Relaxed crystal structures

NiV2S4 (P-3m1), relaxed in r2SCAN+rVV10:
{"group": "P-3m1", "cell": {"a": 3.215, "c": 11.656}, "sites": [["Ni", "1a", 0, 0, 0], ["V", "2c", 0, 0, 0.2502], ["S", "2d", "1/3", "2/3", 0.1232], ["S", "2d", "1/3", "2/3", 0.374]]}

NiV2Se4 (P-3m1), relaxed in r2SCAN+rVV10:
{"group": "P-3m1", "cell": {"a": 3.427, "c": 12.293}, "sites": [["Ni", "1a", 0, 0, 0], ["V", "2c", 0, 0, 0.2526], ["Se", "2d", "1/3", "2/3", 0.1217], ["Se", "2d", "1/3", "2/3", 0.3768]]}

Nb2NiSe4 (P-3m1), relaxed in r2SCAN+rVV10:
{"group": "P-3m1", "cell": {"a": 3.497, "c": 12.571}, "sites": [["Ni", "1a", 0, 0, 0], ["Nb", "2c", 0, 0, 0.2491], ["Se", "2d", "1/3", "2/3", 0.1146], ["Se", "2d", "1/3", "2/3", 0.3794]]}

NiMo2S4 (P-3m1), relaxed in r2SCAN+rVV10:
{"group": "P-3m1", "cell": {"a": 3.241, "c": 12.089}, "sites": [["Ni", "1a", 0, 0, 0], ["Mo", "2c", 0, 0, 0.2477], ["S", "2d", "1/3", "2/3", 0.1169], ["S", "2d", "1/3", "2/3", 0.374]]}
